Relaxed crystal structures

HgSn(BO3)2 (R-3), relaxed in r2SCAN+rVV10:
{"group": "R-3", "cell": {"a": 4.892, "c": 15.811}, "sites": [["Hg", "3a", 0, 0, 0], ["Sn", "3b", 0, 0, 0.5], ["B", "6c", 0, 0, 0.2409], ["O", "18f", 0.0329, 0.296, 0.2423]]}

TiSn(BO3)2 (R-3), relaxed in r2SCAN+rVV10:
{"group": "R-3", "cell": {"a": 4.893, "c": 15.911}, "sites": [["Ti", "3a", 0, 0, 0], ["Sn", "3b", 0, 0, 0.5], ["B", "6c", 0, 0, 0.2634], ["O", "18f", 0.0264, 0.4233, 0.4053]]}

SnB2S4 (Cccm), relaxed in r2SCAN+rVV10:
{"group": "Cccm", "cell": {"a": 5.152, "b": 9.989, "c": 9.993}, "sites": [["Sn", "4a", 0, 0, 0.25], ["B", "8l", 0.0004, 0.2541, 0], ["S", "8k", 0.25, 0.25, 0.1441], ["S", "8l", 0.2448, 0.8936, 0]]}
